Relaxed structures from a DFT study of the etch step (*N)SiF3 + H2(g) → *NH + SiHF3(g) (H2 breaking the last Si-N back bond; once the site has reacted with 2 HF; the site also has a dative bond) on β-Si3N4(0001) with 6.0 NH2 and 6.0 NH per nm²

They can include metastable forms, forms that only their symmetry keeps from distorting, and reference structures, such as a clean host or a free molecule. Many lattices were held, and may come from another functional. Learned potentials proposed many of the starting structures, and made any amorphous part.

A slab (3 F, 45 H, 68 N and 45 Si atoms), relaxed in r2SCAN+rVV10 with the first 60 atoms held:
161
Lattice="13.1581 0 0 -6.5791 11.3953 0 0 0 22.5" pbc="T T F"
H 10.907 0.976 6
H 6.859 1.361 6
H 1.971 1.461 6
H 4.328 4.775 6
H 0.28 5.159 6
H 8.55 5.26 6
H -2.251 8.573 6
H 6.859 8.958 6
H 1.971 9.058 6
H 4.546 1.866 6.36
H -0.657 2.727 6.36
H 9.269 3.005 6.359
H -2.033 5.664 6.36
H 5.922 6.525 6.36
H 2.689 6.803 6.359
H 4.546 9.463 6.36
H -0.657 10.323 6.36
H -3.89 10.602 6.359
N 8.772 0 7.197
Si 10.487 0.212 7.197
Si 7.731 1.379 7.197
Si 1.52 2.207 7.197
N -0.203 2.392 7.197
N 4.609 2.426 7.197
N 8.752 2.779 7.197
N 2.193 3.798 7.197
Si 3.908 4.011 7.197
Si 1.152 5.177 7.197
Si 8.099 6.006 7.197
N -1.97 6.225 7.197
N 6.376 6.191 7.197
N 2.173 6.577 7.197
N -4.386 7.597 7.197
Si -2.672 7.809 7.197
Si 7.731 8.975 7.197
Si 1.52 9.804 7.197
N -0.203 9.989 7.197
N 4.609 10.023 7.197
N -4.406 10.375 7.197
N 4.386 0 8.649
N 10.985 1.02 8.649
N 1.97 1.372 8.649
N 6.783 1.406 8.649
Si 5.059 1.591 8.649
Si -1.152 2.42 8.649
Si 9.251 3.586 8.649
N -2.193 3.799 8.649
N 4.406 4.818 8.649
N 0.203 5.205 8.649
N 8.549 5.171 8.649
Si -1.52 5.389 8.649
Si 5.427 6.218 8.649
Si 2.672 7.384 8.649
N 4.386 7.597 8.649
N -2.173 8.617 8.649
N 1.97 8.969 8.649
N 6.782 9.003 8.649
Si 5.059 9.188 8.649
Si -1.152 10.017 8.649
Si -3.908 11.183 8.649
N 8.79 0.004 10.142
Si 10.511 0.204 10.114
Si 7.744 1.386 10.098
Si 1.506 2.205 10.114
N -0.224 2.412 10.119
N 4.607 2.416 10.086
N 8.762 2.789 10.092
N 2.19 3.785 10.148
Si 3.907 4.003 10.107
Si 1.154 5.182 10.109
Si 8.067 6.002 10.1
N -1.958 6.234 10.076
N 6.341 6.168 10.105
N 2.176 6.585 10.089
N 8.764 7.581 10.114
Si -2.678 7.81 10.096
Si 7.74 8.97 10.094
Si 1.514 9.806 10.102
N -0.209 9.992 10.088
N 4.627 10.014 10.097
N -4.357 10.337 10.082
N 1.825 1.25 11.541
Si 5.093 1.609 11.543
Si -1.21 2.479 11.539
Si 9.215 3.624 11.545
Si -1.515 5.43 11.536
Si 2.673 7.396 11.547
N -2.19 8.624 11.542
N 6.798 9.004 11.544
Si 5.085 9.168 11.549
Si -1.158 10.007 11.546
Si -3.855 11.141 11.544
N 4.414 0.022 11.61
N 11.039 1.009 11.593
N 6.809 1.427 11.55
N 10.926 3.849 11.598
N 4.347 4.795 11.578
N 0.204 5.207 11.561
N 8.499 5.18 11.555
Si 5.391 6.177 11.573
N 4.387 7.59 11.638
N 1.957 8.971 11.553
H 0.91 0.859 11.788
N 4.554 2.464 12.901
N 8.753 2.727 12.923
N -2.04 6.291 12.898
N 2.198 6.507 12.918
N -0.154 10.019 12.926
N 4.571 10.034 12.929
N -4.346 10.287 12.931
Si 10.474 0.192 13.037
Si 7.725 1.367 13.02
Si 3.794 3.984 13.04
Si 1.131 5.189 13.045
Si 8.098 6.017 13.019
N 6.4 6.193 12.952
Si -2.708 7.856 13.028
Si 7.726 8.97 13.016
Si 1.537 9.8 13.017
N -0.373 2.676 13.12
N 8.751 7.601 13.138
N 8.77 0.003 13.171
N 2.077 3.759 13.295
H -0.574 3.644 13.42
H 4.187 1.815 13.59
H -2.366 5.664 13.629
H 2.945 6.464 13.612
H 6.048 6.852 13.648
H 4.184 9.397 13.626
H -0.509 10.668 13.627
H -1.034 2.157 13.745
H 9.352 2.931 13.715
H -4.345 10.887 13.749
F 0.663 0.76 14.034
Si 1.311 2.309 13.979
N 6.729 1.315 14.421
N 4.273 4.892 14.431
N 8.666 5.195 14.433
N 0.081 5.276 14.399
N 6.749 8.93 14.431
N 2.099 8.97 14.418
N 11.004 0.981 14.489
H -0.524 6.071 14.53
N -2.178 8.51 14.524
F 2.707 1.632 14.569
H 6.043 2.041 14.57
H 5.259 5.069 14.566
H 1.796 8.017 14.566
H -1.194 8.749 14.552
H 6.127 9.71 14.593
H 8.172 4.362 14.722
H 11.867 0.662 14.915
H -2.707 9.297 14.878
H 10.308 1.172 15.194
H 8.815 5.811 15.224
H 7.153 1.001 15.282
H 3.821 4.605 15.289
H 0.373 4.834 15.258
H 7.262 8.695 15.271
H 2.087 9.504 15.277
F 0.738 2.796 15.427

A slab (3 F, 45 H, 68 N and 45 Si atoms), relaxed in r2SCAN+rVV10 with the first 60 atoms held:
161
Lattice="13.1581 0 0 -6.5791 11.3953 0 0 0 22.5" pbc="T T F"
H 10.91 0.98 6
H 6.86 1.36 6
H 1.97 1.46 6
H 4.33 4.77 6
H 0.28 5.16 6
H 8.55 5.26 6
H -2.25 8.57 6
H 6.86 8.96 6
H 1.97 9.06 6
H 4.55 1.87 6.36
H -0.66 2.73 6.36
H 9.27 3 6.36
H -2.03 5.66 6.36
H 5.92 6.52 6.36
H 2.69 6.8 6.36
H 4.55 9.46 6.36
H -0.66 10.32 6.36
H -3.89 10.6 6.36
N 8.77 0 7.2
Si 10.49 0.21 7.2
Si 7.73 1.38 7.2
Si 1.52 2.21 7.2
N -0.2 2.39 7.2
N 4.61 2.43 7.2
N 8.75 2.78 7.2
N 2.19 3.8 7.2
Si 3.91 4.01 7.2
Si 1.15 5.18 7.2
Si 8.1 6.01 7.2
N -1.97 6.22 7.2
N 6.38 6.19 7.2
N 2.17 6.58 7.2
N 8.768 7.6 7.2
Si -2.67 7.81 7.2
Si 7.73 8.98 7.2
Si 1.52 9.8 7.2
N -0.2 9.99 7.2
N 4.61 10.02 7.2
N -4.41 10.38 7.2
N 4.39 0 8.65
N 10.98 1.02 8.65
N 1.97 1.37 8.65
N 6.78 1.41 8.65
Si 5.06 1.59 8.65
Si -1.15 2.42 8.65
Si 9.25 3.59 8.65
N -2.19 3.8 8.65
N 4.41 4.82 8.65
N 0.2 5.2 8.65
N 8.55 5.17 8.65
Si -1.52 5.39 8.65
Si 5.43 6.22 8.65
Si 2.67 7.38 8.65
N 4.39 7.6 8.65
N -2.17 8.62 8.65
N 1.97 8.97 8.65
N 6.78 9 8.65
Si 5.06 9.19 8.65
Si -1.15 10.02 8.65
Si -3.91 11.18 8.65
N 8.769 0.003 10.127
Si 10.488 0.2 10.099
Si 7.738 1.395 10.101
Si 1.5 2.211 10.096
N -0.223 2.4 10.091
N 4.631 2.422 10.091
N 8.759 2.797 10.097
Si 3.918 3.999 10.116
Si 1.157 5.188 10.121
Si 8.086 6.004 10.101
N -1.938 6.216 10.101
N 6.36 6.181 10.094
N 2.178 6.591 10.096
N -4.381 7.59 10.13
Si -2.659 7.797 10.105
Si 7.743 8.982 10.102
Si 1.507 9.808 10.099
N -0.215 9.985 10.094
N 4.62 10.015 10.093
N -4.381 10.368 10.093
N 2.195 3.802 10.18
N 2.002 1.333 11.455
Si 5.074 1.578 11.541
Si -1.174 2.409 11.546
Si 2.681 7.414 11.542
N 10.979 1.003 11.55
N 6.795 1.423 11.555
Si 9.247 3.607 11.557
N -2.191 3.804 11.646
N 4.4 4.806 11.586
N 0.237 5.21 11.606
N 8.538 5.182 11.555
Si -1.496 5.384 11.566
Si 5.418 6.218 11.554
N 4.396 7.611 11.635
N -2.16 8.599 11.559
N 1.959 8.978 11.552
N 6.809 9.035 11.56
Si 5.089 9.198 11.555
Si -1.147 9.998 11.56
Si -3.891 11.177 11.553
N -2.172 11.381 11.657
H 2.168 1.951 12.243
N -0.195 2.44 12.923
N 4.519 2.447 12.9
N 8.751 2.73 12.939
N -2.051 6.243 12.936
N 6.446 6.265 12.908
N 2.225 6.52 12.92
N -0.145 10.002 12.942
N 4.573 10.063 12.935
Si 10.474 0.234 13.021
Si 7.721 1.367 13.017
Si 8.13 6.04 13.005
Si -2.676 7.839 13.026
Si 7.729 8.997 13.035
Si 1.549 9.806 13.018
N -4.421 10.381 12.973
Si 3.984 4.052 13.091
Si 1.153 5.202 13.087
N 8.768 0.004 13.179
H 0.347 1.626 13.17
N -4.378 7.63 13.182
H 9.509 2.681 13.622
N 2.276 3.924 13.579
H -2.538 5.615 13.581
H 2.986 6.515 13.596
H 6.1 6.933 13.599
H 4.181 9.428 13.631
H -0.496 10.674 13.625
H 4.27 1.818 13.655
H -0.561 2.93 13.726
H -3.698 10.371 13.692
H -0.713 5.822 14.329
N 6.712 1.306 14.42
N 8.676 5.199 14.411
N -2.216 8.722 14.433
N 6.72 8.893 14.435
N 2.118 8.971 14.42
N 10.869 1.11 14.459
H 8.383 4.239 14.534
N 4.619 4.877 14.45
H 5.598 5.109 14.505
N 0.128 5.271 14.471
H 6.101 2.09 14.609
H 1.787 8.027 14.563
H -1.233 8.909 14.574
H 6.08 9.661 14.589
H 11.827 1.29 14.719
Si 2.036 3.229 15.092
H 10.339 0.809 15.267
H 7.187 1.016 15.264
H 4.148 4.904 15.34
H 0.58 5.551 15.333
H 8.631 5.721 15.276
H -2.662 8.415 15.287
H 7.233 8.684 15.282
H 2.072 9.508 15.277
F 3.16 2.142 15.393
F 0.71 2.445 15.451
F 2.202 4.273 16.289

A slab (3 F, 45 H, 68 N and 45 Si atoms), relaxed in r2SCAN+rVV10 with the first 60 atoms held:
161
Lattice="13.1581 0 0 -6.5791 11.3953 0 0 0 22.5" pbc="T T F"
H 10.91 0.98 6
H 6.86 1.36 6
H 1.97 1.46 6
H 4.33 4.77 6
H 0.28 5.16 6
H 8.55 5.26 6
H -2.25 8.57 6
H 6.86 8.96 6
H 1.97 9.06 6
H 4.55 1.87 6.36
H -0.66 2.73 6.36
H 9.27 3 6.36
H -2.03 5.66 6.36
H 5.92 6.52 6.36
H 2.69 6.8 6.36
H 4.55 9.46 6.36
H -0.66 10.32 6.36
H -3.89 10.6 6.36
N 8.77 0 7.2
Si 10.49 0.21 7.2
Si 7.73 1.38 7.2
Si 1.52 2.21 7.2
N -0.2 2.39 7.2
N 4.61 2.43 7.2
N 8.75 2.78 7.2
N 2.19 3.8 7.2
Si 3.91 4.01 7.2
Si 1.15 5.18 7.2
Si 8.1 6.01 7.2
N -1.97 6.22 7.2
N 6.38 6.19 7.2
N 2.17 6.58 7.2
N 8.768 7.6 7.2
Si -2.67 7.81 7.2
Si 7.73 8.98 7.2
Si 1.52 9.8 7.2
N -0.2 9.99 7.2
N 4.61 10.02 7.2
N -4.41 10.38 7.2
N 4.39 0 8.65
N 10.98 1.02 8.65
N 1.97 1.37 8.65
N 6.78 1.41 8.65
Si 5.06 1.59 8.65
Si -1.15 2.42 8.65
Si 9.25 3.59 8.65
N -2.19 3.8 8.65
N 4.41 4.82 8.65
N 0.2 5.2 8.65
N 8.55 5.17 8.65
Si -1.52 5.39 8.65
Si 5.43 6.22 8.65
Si 2.67 7.38 8.65
N 4.39 7.6 8.65
N -2.17 8.62 8.65
N 1.97 8.97 8.65
N 6.78 9 8.65
Si 5.06 9.19 8.65
Si -1.15 10.02 8.65
Si -3.91 11.18 8.65
N 8.766 0.005 10.129
Si 10.485 0.201 10.1
Si 7.735 1.397 10.103
Si 1.506 2.213 10.092
N -0.22 2.4 10.096
N 4.63 2.423 10.094
N 8.764 2.796 10.099
Si 3.916 4 10.112
Si 1.158 5.186 10.12
Si 8.087 6.002 10.103
N -1.939 6.213 10.102
N 6.36 6.177 10.094
N 2.178 6.591 10.094
N -4.381 7.588 10.128
Si -2.659 7.795 10.105
Si 7.743 8.978 10.1
Si 1.505 9.809 10.1
N -0.217 9.99 10.096
N 4.618 10.016 10.093
N -4.385 10.367 10.09
N 2.197 3.801 10.168
N 2.002 1.334 11.45
Si -1.166 2.405 11.549
Si 2.678 7.412 11.541
Si 5.087 9.191 11.549
Si -3.897 11.175 11.55
N 10.973 1.003 11.557
N 6.79 1.43 11.559
Si 5.067 1.587 11.551
Si 9.255 3.606 11.559
N 4.393 4.809 11.58
N 0.242 5.197 11.598
N 8.543 5.176 11.555
Si -1.486 5.386 11.569
Si 5.418 6.216 11.553
N 4.394 7.607 11.633
N -2.17 8.608 11.553
N 1.959 8.981 11.551
N 6.803 9.02 11.553
Si -1.155 10.002 11.56
N -2.181 3.8 11.664
N -2.178 11.389 11.666
H 2.187 1.951 12.233
N 4.511 2.463 12.919
N 8.753 2.725 12.939
N -2.04 6.266 12.919
N 6.449 6.254 12.906
N 2.208 6.533 12.915
N -0.151 9.997 12.942
N 4.575 10.055 12.933
N -4.437 10.358 12.946
Si 10.463 0.216 13.017
Si 7.718 1.365 13.017
N -0.195 2.372 12.969
Si 8.135 6.029 13.008
Si -2.683 7.847 13.023
Si 7.722 8.98 13.027
Si 1.541 9.796 13.022
H 0.291 1.484 13.075
Si 3.955 4.075 13.085
Si 1.139 5.224 13.103
N 8.76 0 13.177
N -4.383 7.62 13.183
N 2.238 3.912 13.535
H 9.485 2.727 13.646
H -2.414 5.643 13.634
H 2.935 6.552 13.629
H 6.103 6.922 13.597
H 4.181 9.417 13.626
H -0.508 10.654 13.635
H 4.265 1.811 13.657
H -3.775 10.433 13.714
H -0.812 2.514 13.761
N 6.714 1.319 14.425
N 4.555 4.949 14.43
N 8.67 5.192 14.424
H -0.435 6.275 14.391
N -2.225 8.717 14.437
N 6.718 8.88 14.431
N 2.111 8.974 14.428
N 10.886 1.053 14.487
F 2.169 1.368 14.548
H 5.54 5.162 14.478
N 0.225 5.517 14.526
H 6.126 2.12 14.612
H 8.326 4.253 14.573
H 1.777 8.038 14.617
H -1.246 8.907 14.596
H 6.067 9.635 14.595
Si 1.922 2.909 14.841
H 11.825 0.965 14.852
H -0.265 4.759 14.979
H 10.232 0.851 15.234
H 7.183 1.018 15.269
H 4.149 4.749 15.331
H 8.623 5.739 15.274
H -2.693 8.435 15.288
H 7.22 8.646 15.278
H 2.116 9.534 15.271
F 0.515 2.948 15.572
F 2.933 3.172 16.047

A slab (3 F, 45 H, 68 N and 45 Si atoms), relaxed in r2SCAN+rVV10 with the first 60 atoms held:
161
Lattice="13.1581 0 0 -6.5791 11.3953 0 0 0 25" pbc="T T F"
H 10.91 0.98 6
H 6.86 1.36 6
H 1.97 1.46 6
H 4.33 4.77 6
H 0.28 5.16 6
H 8.55 5.26 6
H -2.25 8.57 6
H 6.86 8.96 6
H 1.97 9.06 6
H 4.55 1.87 6.36
H -0.66 2.73 6.36
H 9.27 3 6.36
H -2.03 5.66 6.36
H 5.92 6.52 6.36
H 2.69 6.8 6.36
H 4.55 9.46 6.36
H -0.66 10.32 6.36
H -3.89 10.6 6.36
N 8.77 0 7.2
Si 10.49 0.21 7.2
Si 7.73 1.38 7.2
Si 1.52 2.21 7.2
N -0.2 2.39 7.2
N 4.61 2.43 7.2
N 8.75 2.78 7.2
N 2.19 3.8 7.2
Si 3.91 4.01 7.2
Si 1.15 5.18 7.2
Si 8.1 6.01 7.2
N -1.97 6.22 7.2
N 6.38 6.19 7.2
N 2.17 6.58 7.2
N 8.768 7.6 7.2
Si -2.67 7.81 7.2
Si 7.73 8.98 7.2
Si 1.52 9.8 7.2
N -0.2 9.99 7.2
N 4.61 10.02 7.2
N -4.41 10.38 7.2
N 4.39 0 8.65
N 10.98 1.02 8.65
N 1.97 1.37 8.65
N 6.78 1.41 8.65
Si 5.06 1.59 8.65
Si -1.15 2.42 8.65
Si 9.25 3.59 8.65
N -2.19 3.8 8.65
N 4.41 4.82 8.65
N 0.2 5.2 8.65
N 8.55 5.17 8.65
Si -1.52 5.39 8.65
Si 5.43 6.22 8.65
Si 2.67 7.38 8.65
N 4.39 7.6 8.65
N -2.17 8.62 8.65
N 1.97 8.97 8.65
N 6.78 9 8.65
Si 5.06 9.19 8.65
Si -1.15 10.02 8.65
Si -3.91 11.18 8.65
N 8.768 0.003 10.129
Si 10.488 0.2 10.1
Si 7.738 1.395 10.101
Si 1.5 2.211 10.096
N -0.223 2.4 10.091
N 4.631 2.422 10.091
N 8.759 2.798 10.097
Si 3.918 3.999 10.116
Si 1.157 5.188 10.121
Si 8.086 6.003 10.102
N -1.938 6.216 10.101
N 6.359 6.181 10.095
N 2.178 6.591 10.096
N -4.381 7.59 10.132
Si -2.659 7.797 10.105
Si 7.743 8.982 10.102
Si 1.507 9.809 10.099
N -0.215 9.985 10.094
N 4.62 10.015 10.093
N -4.381 10.368 10.093
N 2.195 3.802 10.179
N 2.004 1.333 11.454
Si 5.074 1.577 11.542
Si -1.173 2.408 11.547
Si 2.681 7.414 11.542
N 10.979 1.003 11.55
N 6.795 1.424 11.555
Si 9.248 3.607 11.558
N -2.19 3.804 11.646
N 4.4 4.806 11.586
N 0.237 5.21 11.606
N 8.538 5.182 11.556
Si -1.496 5.384 11.566
Si 5.418 6.218 11.554
N 4.396 7.611 11.634
N -2.16 8.599 11.559
N 1.959 8.979 11.552
N 6.808 9.035 11.56
Si 5.089 9.199 11.555
Si -1.147 9.997 11.561
Si -3.891 11.177 11.553
N -2.172 11.381 11.658
H 2.168 1.951 12.242
N -0.194 2.435 12.924
N 4.517 2.446 12.9
N 8.753 2.73 12.939
N -2.053 6.243 12.935
N 6.446 6.266 12.908
N 2.225 6.522 12.92
N -0.144 10.001 12.943
N 4.573 10.063 12.935
Si 10.474 0.234 13.022
Si 7.721 1.368 13.018
Si 8.129 6.04 13.006
Si -2.676 7.838 13.026
Si 7.729 8.998 13.035
Si 1.549 9.806 13.019
N -4.422 10.382 12.973
Si 3.984 4.051 13.091
Si 1.154 5.203 13.086
N 8.768 0.004 13.18
H 0.348 1.621 13.169
N -4.379 7.63 13.183
H 9.51 2.679 13.622
N 2.276 3.925 13.58
H -2.54 5.614 13.58
H 2.988 6.515 13.595
H 6.1 6.935 13.598
H 4.183 9.428 13.632
H -0.497 10.671 13.627
H 4.271 1.818 13.656
H -0.553 2.931 13.726
H -3.701 10.373 13.693
H -0.715 5.82 14.326
N 6.712 1.309 14.421
N 4.619 4.877 14.449
N 8.674 5.198 14.412
N -2.216 8.721 14.433
N 6.719 8.893 14.435
N 2.12 8.971 14.421
N 10.868 1.111 14.459
H 8.384 4.237 14.532
H 5.599 5.109 14.503
N 0.128 5.272 14.469
H 6.102 2.094 14.608
H 1.789 8.027 14.564
H -1.233 8.905 14.577
H 6.081 9.663 14.59
H 11.826 1.297 14.717
Si 2.034 3.235 15.095
H 10.341 0.808 15.268
H 7.187 1.02 15.266
H 4.149 4.903 15.34
H 0.579 5.555 15.331
H 8.626 5.718 15.278
H -2.665 8.414 15.286
H 7.232 8.683 15.282
H 2.075 9.509 15.277
F 3.159 2.15 15.401
F 0.709 2.452 15.456
F 2.2 4.285 16.287

A slab (3 F, 47 H, 68 N and 45 Si atoms), relaxed in r2SCAN+rVV10 with the first 60 atoms held:
163
Lattice="13.1581 0 0 -6.5791 11.3953 0 0 0 25" pbc="T T F"
H 10.91 0.98 6
H 6.86 1.36 6
H 1.97 1.46 6
H 4.33 4.77 6
H 0.28 5.16 6
H 8.55 5.26 6
H -2.25 8.57 6
H 6.86 8.96 6
H 1.97 9.06 6
H 4.55 1.87 6.36
H -0.66 2.73 6.36
H 9.27 3 6.36
H -2.03 5.66 6.36
H 5.92 6.52 6.36
H 2.69 6.8 6.36
H 4.55 9.46 6.36
H -0.66 10.32 6.36
H -3.89 10.6 6.36
N 8.77 0 7.2
Si 10.49 0.21 7.2
Si 7.73 1.38 7.2
Si 1.52 2.21 7.2
N -0.2 2.39 7.2
N 4.61 2.43 7.2
N 8.75 2.78 7.2
N 2.19 3.8 7.2
Si 3.91 4.01 7.2
Si 1.15 5.18 7.2
Si 8.1 6.01 7.2
N -1.97 6.22 7.2
N 6.38 6.19 7.2
N 2.17 6.58 7.2
N 8.768 7.6 7.2
Si -2.67 7.81 7.2
Si 7.73 8.98 7.2
Si 1.52 9.8 7.2
N -0.2 9.99 7.2
N 4.61 10.02 7.2
N -4.41 10.38 7.2
N 4.39 0 8.65
N 10.98 1.02 8.65
N 1.97 1.37 8.65
N 6.78 1.41 8.65
Si 5.06 1.59 8.65
Si -1.15 2.42 8.65
Si 9.25 3.59 8.65
N -2.19 3.8 8.65
N 4.41 4.82 8.65
N 0.2 5.2 8.65
N 8.55 5.17 8.65
Si -1.52 5.39 8.65
Si 5.43 6.22 8.65
Si 2.67 7.38 8.65
N 4.39 7.6 8.65
N -2.17 8.62 8.65
N 1.97 8.97 8.65
N 6.78 9 8.65
Si 5.06 9.19 8.65
Si -1.15 10.02 8.65
Si -3.91 11.18 8.65
N 8.769 0.005 10.125
Si 10.488 0.198 10.102
Si 7.737 1.396 10.103
Si 1.51 2.213 10.094
N -0.217 2.399 10.094
N 4.635 2.417 10.097
N 8.761 2.798 10.098
Si 3.928 3.997 10.12
Si 1.165 5.186 10.093
Si 8.085 6.006 10.103
N -1.95 6.214 10.099
N 6.357 6.181 10.098
N 2.177 6.594 10.101
N -4.383 7.592 10.128
Si -2.662 7.799 10.106
Si 7.74 8.981 10.103
Si 1.507 9.812 10.099
N -0.214 9.986 10.093
N 4.62 10.01 10.097
N -4.39 10.373 10.094
N 2.203 3.804 10.165
N 2.018 1.348 11.461
Si -1.169 2.406 11.544
N 0.223 5.192 11.547
N 10.976 1.004 11.554
N 6.798 1.425 11.558
Si 5.075 1.57 11.553
Si 9.247 3.607 11.558
N 4.405 4.796 11.592
N 8.551 5.184 11.554
Si -1.504 5.387 11.561
Si 5.418 6.207 11.565
Si 2.662 7.419 11.557
N -2.155 8.594 11.558
N 1.962 8.99 11.553
N 6.805 9.016 11.559
Si 5.086 9.184 11.559
Si -1.146 9.993 11.561
Si -3.893 11.179 11.554
N -2.19 3.801 11.659
N 4.382 7.596 11.656
N -2.174 11.374 11.654
H 2.25 1.978 12.227
N -0.193 2.434 12.943
N 4.528 2.42 12.925
N 8.749 2.733 12.94
N 6.457 6.254 12.912
N -0.142 10 12.942
N 4.583 10.057 12.938
Si 10.478 0.222 13.021
Si 7.719 1.368 13.023
H 0.453 1.657 13.035
Si 1.179 5.149 12.966
Si 8.142 6.034 13.008
N -1.98 6.255 12.956
N 2.127 6.566 12.952
Si -2.651 7.836 13.035
Si 7.736 8.98 13.031
Si 1.55 9.813 13.025
N -4.434 10.375 12.962
Si 3.979 4.025 13.098
N 8.773 0.012 13.177
N -4.357 7.62 13.177
N 2.279 3.923 13.461
H 9.487 2.728 13.641
H -2.438 5.641 13.632
H 2.908 6.489 13.607
H 6.104 6.908 13.613
H 4.193 9.426 13.639
H -0.501 10.661 13.632
H 4.179 1.805 13.655
H -3.74 10.405 13.707
H -0.777 2.477 13.767
N 6.722 1.298 14.427
H -0.656 4.561 14.42
N 4.582 4.906 14.442
N 8.698 5.195 14.418
N -2.216 8.734 14.437
N 6.73 8.865 14.431
N 2.136 9.006 14.433
N 10.914 1.067 14.478
N 0.284 4.931 14.502
H 5.57 5.1 14.497
H 6.058 2.039 14.601
H 8.347 4.258 14.565
H 1.848 8.057 14.613
H -1.238 8.914 14.614
H 6.093 9.632 14.599
H 11.856 0.989 14.843
Si 1.716 3.567 15.064
H 0.228 5.762 15.084
H 10.261 0.894 15.233
H 7.184 1.01 15.279
H 4.18 4.707 15.348
H 8.647 5.739 15.27
H -2.713 8.492 15.283
H 7.234 8.632 15.277
H 2.15 9.562 15.277
F 2.87 2.446 15.415
F 0.514 2.627 15.59
H 1.751 0.233 16.231
F 2.145 4.603 16.227
H -5.075 10.93 16.32

A slab (3 F, 47 H, 68 N and 45 Si atoms), relaxed in r2SCAN+rVV10 with the first 60 atoms held:
163
Lattice="13.1581 0 0 -6.5791 11.3953 0 0 0 25" pbc="T T F"
H 10.91 0.98 6
H 6.86 1.36 6
H 1.97 1.46 6
H 4.33 4.77 6
H 0.28 5.16 6
H 8.55 5.26 6
H -2.25 8.57 6
H 6.86 8.96 6
H 1.97 9.06 6
H 4.55 1.87 6.36
H -0.66 2.73 6.36
H 9.27 3 6.36
H -2.03 5.66 6.36
H 5.92 6.52 6.36
H 2.69 6.8 6.36
H 4.55 9.46 6.36
H -0.66 10.32 6.36
H -3.89 10.6 6.36
N 8.77 0 7.2
Si 10.49 0.21 7.2
Si 7.73 1.38 7.2
Si 1.52 2.21 7.2
N -0.2 2.39 7.2
N 4.61 2.43 7.2
N 8.75 2.78 7.2
N 2.19 3.8 7.2
Si 3.91 4.01 7.2
Si 1.15 5.18 7.2
Si 8.1 6.01 7.2
N -1.97 6.22 7.2
N 6.38 6.19 7.2
N 2.17 6.58 7.2
N 8.768 7.6 7.2
Si -2.67 7.81 7.2
Si 7.73 8.98 7.2
Si 1.52 9.8 7.2
N -0.2 9.99 7.2
N 4.61 10.02 7.2
N -4.41 10.38 7.2
N 4.39 0 8.65
N 10.98 1.02 8.65
N 1.97 1.37 8.65
N 6.78 1.41 8.65
Si 5.06 1.59 8.65
Si -1.15 2.42 8.65
Si 9.25 3.59 8.65
N -2.19 3.8 8.65
N 4.41 4.82 8.65
N 0.2 5.2 8.65
N 8.55 5.17 8.65
Si -1.52 5.39 8.65
Si 5.43 6.22 8.65
Si 2.67 7.38 8.65
N 4.39 7.6 8.65
N -2.17 8.62 8.65
N 1.97 8.97 8.65
N 6.78 9 8.65
Si 5.06 9.19 8.65
Si -1.15 10.02 8.65
Si -3.91 11.18 8.65
N 8.772 0.005 10.127
Si 10.491 0.201 10.104
Si 7.739 1.394 10.101
Si 1.51 2.216 10.089
N -0.219 2.396 10.102
N 4.631 2.417 10.097
N 8.761 2.797 10.099
N 2.2 3.803 10.146
Si 3.924 4.001 10.117
Si 1.161 5.185 10.103
Si 8.084 6.005 10.102
N -1.957 6.213 10.095
N 6.36 6.188 10.097
N 2.177 6.592 10.099
N 8.773 7.592 10.129
Si -2.665 7.799 10.102
Si 7.738 8.979 10.103
Si 1.511 9.81 10.101
N -0.212 9.986 10.094
N 4.62 10.013 10.097
N -4.391 10.369 10.093
N 2.022 1.343 11.453
Si 5.078 1.571 11.547
Si -3.889 11.172 11.549
N 10.979 1.004 11.563
N 6.798 1.419 11.557
Si -1.162 2.409 11.56
Si 9.247 3.608 11.558
N 4.418 4.797 11.581
N 0.217 5.202 11.559
N 8.541 5.182 11.556
Si -1.505 5.388 11.554
Si 5.419 6.206 11.562
Si 2.666 7.412 11.553
N -2.165 8.601 11.554
N 1.965 8.987 11.554
N 6.802 9.024 11.561
Si 5.082 9.184 11.556
Si -1.146 9.993 11.558
N -2.189 3.8 11.666
N 4.386 7.597 11.651
N -2.171 11.375 11.656
H 2.38 1.984 12.154
N 4.523 2.429 12.913
N 8.746 2.729 12.938
N 6.442 6.244 12.925
N -2.028 6.256 12.931
N 2.133 6.561 12.937
N -0.147 9.99 12.943
N 4.575 10.052 12.939
Si 10.464 0.213 13.019
Si 7.717 1.366 13.022
H 0.451 1.615 12.997
N -0.184 2.411 12.981
Si 1.161 5.167 13.01
Si 8.13 6.033 13.013
Si -2.674 7.841 13.024
Si 7.726 8.986 13.033
Si 1.546 9.797 13.03
N -4.43 10.375 12.966
Si 3.973 4.037 13.089
N 8.762 0.004 13.175
N -4.376 7.623 13.176
N 2.274 3.932 13.331
H -2.488 5.635 13.6
H 6.102 6.919 13.613
H 4.167 9.417 13.627
H -0.516 10.633 13.642
H 4.387 1.823 13.714
H 9.459 2.767 13.662
H 1.888 3.073 13.692
H 2.831 6.594 13.675
H -3.711 10.367 13.689
H -0.806 2.349 13.782
N 6.726 1.328 14.437
H -0.558 4.466 14.403
N 8.695 5.198 14.419
H -0.459 6.072 14.405
N -2.22 8.718 14.437
N 6.722 8.87 14.433
N 2.13 9.004 14.442
N 10.924 1.035 14.49
N 4.572 4.749 14.514
N 0.117 5.229 14.461
H 8.323 4.274 14.593
H 5.502 5.126 14.583
H -1.236 8.889 14.593
H 6.049 9.605 14.593
H 6.186 2.152 14.669
H 1.831 8.073 14.693
H 11.828 0.799 14.881
H 10.231 0.935 15.223
H 3.942 5.08 15.229
H 7.178 0.961 15.264
H 8.694 5.751 15.266
H -2.666 8.398 15.287
H 7.217 8.638 15.285
H 2.203 9.588 15.265
F 2.02 6.114 15.829
H 0.987 3.586 16.015
Si 0.918 5.028 16.331
F -0.467 5.68 16.831
F 1.583 4.876 17.807
